Relaxed point defects in CmHf6N9 (R-3)

Each is one defect in a periodic cell, named by the atoms that it adds and removes. Nearby atoms may have rearranged, and its site needn't be the most stable one. Unless it was free, the lattice is the bulk crystal's, which may come from another functional.

One N vacancy (Cm6Hf36N53, net moment 0.1 μB), relaxed in r2SCAN:
95
Lattice="5.5957 9.6921 0 8.3936 -1.6153 -8.3716 -13.9893 -11.3074 -8.3716" pbc="T T T"
Cm -0.002 -3.239 -16.73
N -4.586 -8.087 -14.952
N -1.917 -6.551 -14.971
N -4.716 -11.396 -14.917
N -1.765 -3.233 -14.918
Hf -6.598 -11.203 -14.033
Hf -3.752 -9.752 -13.968
Hf -0.882 -8.093 -13.979
Hf -3.78 -6.437 -13.982
Hf -0.991 -4.963 -14.031
Hf 1.994 -3.227 -14.031
N -8.383 -11.308 -12.609
N -5.603 -9.694 -12.57
N -5.588 -6.466 -12.605
N -0.003 -6.454 -12.609
N -2.792 -4.849 -12.568
N 2.793 -1.624 -12.605
N 5.591 0.004 -12.552
N -2.797 -8.078 -12.515
Hf -7.435 -9.646 -11.155
Hf -4.635 -8.087 -11.152
Hf -1.911 -6.458 -11.159
Hf -10.321 -11.31 -11.124
Hf -7.521 -6.471 -11.127
Hf 0.98 -4.85 -11.11
Hf -4.664 -4.809 -11.144
Hf -1.894 -3.26 -11.11
Hf 3.755 -3.263 -11.15
Hf 0.922 -1.571 -11.106
Hf 3.756 0.063 -11.129
Hf 6.564 1.572 -11.131
N -9.279 -9.768 -10.168
N -6.484 -8.01 -10.17
N -3.81 -6.456 -10.171
N -6.492 -4.923 -10.163
N -0.884 -4.898 -10.209
N -3.685 -3.166 -10.164
N 1.889 -3.163 -10.202
N -1.002 -1.628 -10.205
N 4.575 -1.614 -10.163
N 1.9 -0.066 -10.164
N 7.499 -0.071 -10.16
N 4.707 1.694 -10.167
N 7.384 3.237 -10.167
N 10.292 4.772 -10.17
Cm -5.6 -6.469 -8.372
Cm -2.764 -1.565 -8.355
Cm 5.547 3.233 -8.358
Cm 11.176 3.212 -8.372
Cm 2.834 -1.628 -8.348
N -10.298 -8.013 -6.573
N -7.376 -6.466 -6.573
N -4.708 -4.918 -6.576
N -1.895 -3.154 -6.573
N -4.555 -1.611 -6.596
N 1.018 -1.618 -6.576
N -1.904 -0.07 -6.576
N 3.688 -0.075 -6.575
N 0.896 1.687 -6.575
N 6.47 1.706 -6.597
N 3.811 3.231 -6.576
N 6.477 4.782 -6.578
N 9.288 6.538 -6.575
N -7.51 -3.143 -6.547
Hf -6.568 -4.805 -5.603
Hf -3.729 -3.295 -5.615
Hf -0.879 -1.608 -5.593
Hf -3.743 0.043 -5.589
Hf 1.832 0.029 -5.603
Hf -0.937 1.571 -5.604
Hf 4.62 1.569 -5.598
Hf 1.906 3.238 -5.611
Hf 7.507 3.257 -5.611
Hf 4.634 4.884 -5.594
Hf 7.442 6.42 -5.606
Hf 10.319 8.082 -5.589
N -5.597 -3.225 -4.199
N 0.005 -0.001 -4.225
N 2.805 1.608 -4.182
N 2.787 4.851 -4.232
N 5.595 6.462 -4.179
N -2.795 -1.607 -4.136
N 0 3.223 -4.138
N 5.59 3.235 -4.14
N 8.391 8.076 -4.133
Hf -1.917 -0.012 -2.752
Hf 0.944 1.66 -2.758
Hf 3.77 3.189 -2.757
Hf 0.91 4.833 -2.782
Hf 6.558 8.04 -2.758
Hf 3.744 6.515 -2.748
N 1.782 0.001 -1.783
N 1.91 3.298 -1.798
N 4.576 4.846 -1.789
N 4.706 8.149 -1.781
